Relaxed structures: F-43m GaSb(110) on Fm-3m SrO(100)

3 cells of GaSb(110) on 6 of SrO(100), with [1-1-2] along [011]; the film is strained by +3.2% and −2.7% in the plane and +0.3% along its normal. The learned potential PET-MAD placed the film on the substrate, for up to three pairs of terminations. DFT then relaxed up to 6 Å on each side of the interface, with the rest of the substrate held and the rest of the film rigid, and the same atoms of each slab alone.

The interface (33 Ga, 42 O, 33 Sb and 42 Sr atoms), relaxed in r2SCAN+rVV10:
150
Lattice="7.2816 0 0 0 10.9224 0 0 0 53.76" pbc="T T F"
Sr 0 0 6.654
Sr 3.64 0 6.654
O 1.819 1.816 6.725
O 5.46 1.816 6.725
Sr 0 3.641 6.654
Sr 3.64 3.641 6.654
O 1.819 5.457 6.725
O 5.46 5.457 6.725
Sr 0 7.282 6.654
Sr 3.64 7.282 6.654
O 1.819 9.098 6.725
O 5.46 9.098 6.725
O 3.639 0.001 9.205
O 7.28 0.001 9.205
Sr 1.821 1.822 9.204
Sr 5.462 1.822 9.204
O 3.639 3.642 9.205
O 7.28 3.642 9.205
Sr 1.821 5.463 9.204
Sr 5.462 5.463 9.204
O 3.639 7.283 9.205
O 7.28 7.283 9.205
Sr 1.821 9.104 9.204
Sr 5.462 9.104 9.204
Sr 0 0 11.785
Sr 3.641 0 11.785
O 1.82 1.82 11.785
O 5.461 1.82 11.785
Sr 0 3.641 11.785
Sr 3.641 3.641 11.785
O 1.82 5.461 11.785
O 5.461 5.461 11.785
Sr 0 7.282 11.785
Sr 3.641 7.282 11.785
O 1.82 9.102 11.785
O 5.461 9.102 11.785
O 0 0 14.36
O 3.641 0 14.36
Sr 1.82 1.82 14.36
Sr 5.461 1.82 14.36
O 0 3.641 14.36
O 3.641 3.641 14.36
Sr 1.82 5.461 14.36
Sr 5.461 5.461 14.36
O 0 7.282 14.36
O 3.641 7.282 14.36
Sr 1.82 9.102 14.36
Sr 5.461 9.102 14.36
Sr 0 0 16.934
Sr 3.641 0 16.934
O 1.82 1.82 16.934
O 5.461 1.82 16.934
Sr 0 3.641 16.934
Sr 3.641 3.641 16.934
O 1.82 5.461 16.934
O 5.461 5.461 16.934
Sr 0 7.282 16.934
Sr 3.641 7.282 16.934
O 1.82 9.102 16.934
O 5.461 9.102 16.934
Sr 5.451 1.82 19.425
O 3.678 0.033 19.543
O 7.251 0.029 19.545
Sr 1.836 1.829 19.514
O 7.237 3.597 19.545
Sr 1.817 5.457 19.516
Sr 5.455 5.456 19.522
O 0.02 7.286 19.525
O 3.619 7.272 19.506
Sr 1.827 9.092 19.508
Sr 5.465 9.098 19.492
O 3.68 3.607 19.563
O 1.824 1.774 21.882
O 5.482 5.425 21.939
O 5.43 9.139 21.874
O 1.763 5.434 21.953
O 1.841 9.106 21.979
Sr 0.014 3.7 22.103
Sr 3.661 7.282 22.053
Sr 7.266 7.286 22.144
Sr 0.091 10.846 22.091
Sr 3.597 10.874 22.162
Sr 3.552 3.706 22.277
O 5.404 1.788 22.954
Ga 5.844 1.436 24.751
Sb 5.883 9.53 24.94
Sb 1.132 2.334 25.057
Sb 3.409 5.947 25.176
Ga 3.584 8.532 25.701
Ga 1.134 4.856 25.803
Sb 4.594 2.321 27.121
Ga 6.797 8.829 27.334
Ga 2.09 1.52 27.372
Ga 4.474 4.982 27.401
Sb 6.843 6.119 27.435
Sb 2.01 9.745 27.388
Ga 5.67 1.487 29.438
Sb 0.863 2.409 29.524
Ga 0.833 5.093 29.538
Sb 3.285 6.024 29.519
Ga 3.254 8.723 29.523
Sb 5.691 9.718 29.544
Ga 2.04 1.449 31.679
Sb 4.489 2.399 31.679
Ga 4.467 5.09 31.679
Sb 6.916 6.04 31.679
Ga 6.894 8.731 31.679
Sb 2.062 9.681 31.679
Ga 5.681 1.449 33.845
Sb 0.848 2.399 33.845
Ga 0.826 5.09 33.845
Sb 3.275 6.04 33.845
Ga 3.254 8.731 33.845
Sb 5.702 9.681 33.845
Ga 2.04 1.449 36.011
Sb 4.489 2.399 36.011
Ga 4.467 5.09 36.011
Sb 6.916 6.04 36.011
Ga 6.894 8.731 36.011
Sb 2.062 9.681 36.011
Ga 5.681 1.449 38.177
Sb 0.848 2.399 38.177
Ga 0.826 5.09 38.177
Sb 3.275 6.04 38.177
Ga 3.254 8.731 38.177
Sb 5.702 9.681 38.177
Ga 2.04 1.449 40.343
Sb 4.489 2.399 40.343
Ga 4.467 5.09 40.343
Sb 6.916 6.04 40.343
Ga 6.894 8.731 40.343
Sb 2.062 9.681 40.343
Ga 5.688 1.434 42.493
Sb 0.863 2.383 42.526
Ga 0.833 5.075 42.493
Sb 3.29 6.024 42.526
Ga 3.26 8.716 42.493
Sb 5.717 9.665 42.526
Sb 4.474 2.403 44.641
Sb 6.901 6.044 44.641
Sb 2.047 9.685 44.641
Ga 2.015 1.458 44.761
Ga 4.442 5.098 44.761
Ga 6.869 8.739 44.761
Ga 6.061 1.185 46.334
Ga 1.207 4.826 46.334
Ga 3.634 8.467 46.334
Sb 1.036 2.294 47.103
Sb 3.464 5.934 47.103
Sb 5.891 9.575 47.103

The strained slab of F-43m GaSb(110) alone (33 Ga and 33 Sb atoms), relaxed in r2SCAN+rVV10:
66
Lattice="7.2816 0 0 0 10.9224 0 0 0 35.84" pbc="T T F"
Sb 1.049 2.297 6.839
Sb 3.477 5.936 6.838
Sb 5.904 9.577 6.838
Ga 6.068 1.198 7.59
Ga 1.214 4.84 7.59
Ga 3.642 8.479 7.591
Ga 2.015 1.454 9.183
Ga 4.443 5.095 9.182
Ga 6.87 8.736 9.183
Sb 4.478 2.403 9.29
Sb 6.905 6.044 9.29
Sb 2.051 9.685 9.29
Ga 5.695 1.433 11.444
Sb 0.87 2.381 11.403
Ga 0.841 5.074 11.444
Sb 3.298 6.021 11.403
Ga 3.268 8.714 11.444
Sb 5.725 9.662 11.403
Ga 2.047 1.444 13.589
Sb 4.495 2.394 13.588
Ga 4.474 5.085 13.589
Sb 6.923 6.035 13.588
Ga 6.901 8.725 13.589
Sb 2.068 9.675 13.588
Ga 5.688 1.444 15.755
Sb 0.855 2.394 15.754
Ga 0.833 5.085 15.755
Sb 3.282 6.035 15.754
Ga 3.26 8.725 15.755
Sb 5.709 9.675 15.754
Ga 2.047 1.444 17.921
Sb 4.495 2.394 17.92
Ga 4.474 5.085 17.921
Sb 6.923 6.035 17.92
Ga 6.901 8.725 17.921
Sb 2.068 9.675 17.92
Ga 5.688 1.444 20.087
Sb 0.855 2.394 20.086
Ga 0.833 5.085 20.087
Sb 3.282 6.035 20.086
Ga 3.26 8.725 20.087
Sb 5.709 9.675 20.086
Ga 2.047 1.444 22.253
Sb 4.495 2.394 22.252
Ga 4.474 5.085 22.253
Sb 6.923 6.035 22.252
Ga 6.901 8.725 22.253
Sb 2.068 9.675 22.252
Ga 5.694 1.429 24.403
Sb 0.87 2.378 24.435
Ga 0.84 5.07 24.403
Sb 3.297 6.018 24.435
Ga 3.267 8.71 24.403
Sb 5.724 9.659 24.435
Sb 4.481 2.397 26.551
Sb 6.908 6.038 26.551
Sb 2.054 9.679 26.551
Ga 2.022 1.452 26.67
Ga 4.449 5.093 26.67
Ga 6.876 8.734 26.67
Ga 6.068 1.18 28.243
Ga 1.214 4.821 28.243
Ga 3.641 8.462 28.243
Sb 1.043 2.288 29.013
Sb 3.47 5.929 29.013
Sb 5.898 9.57 29.013
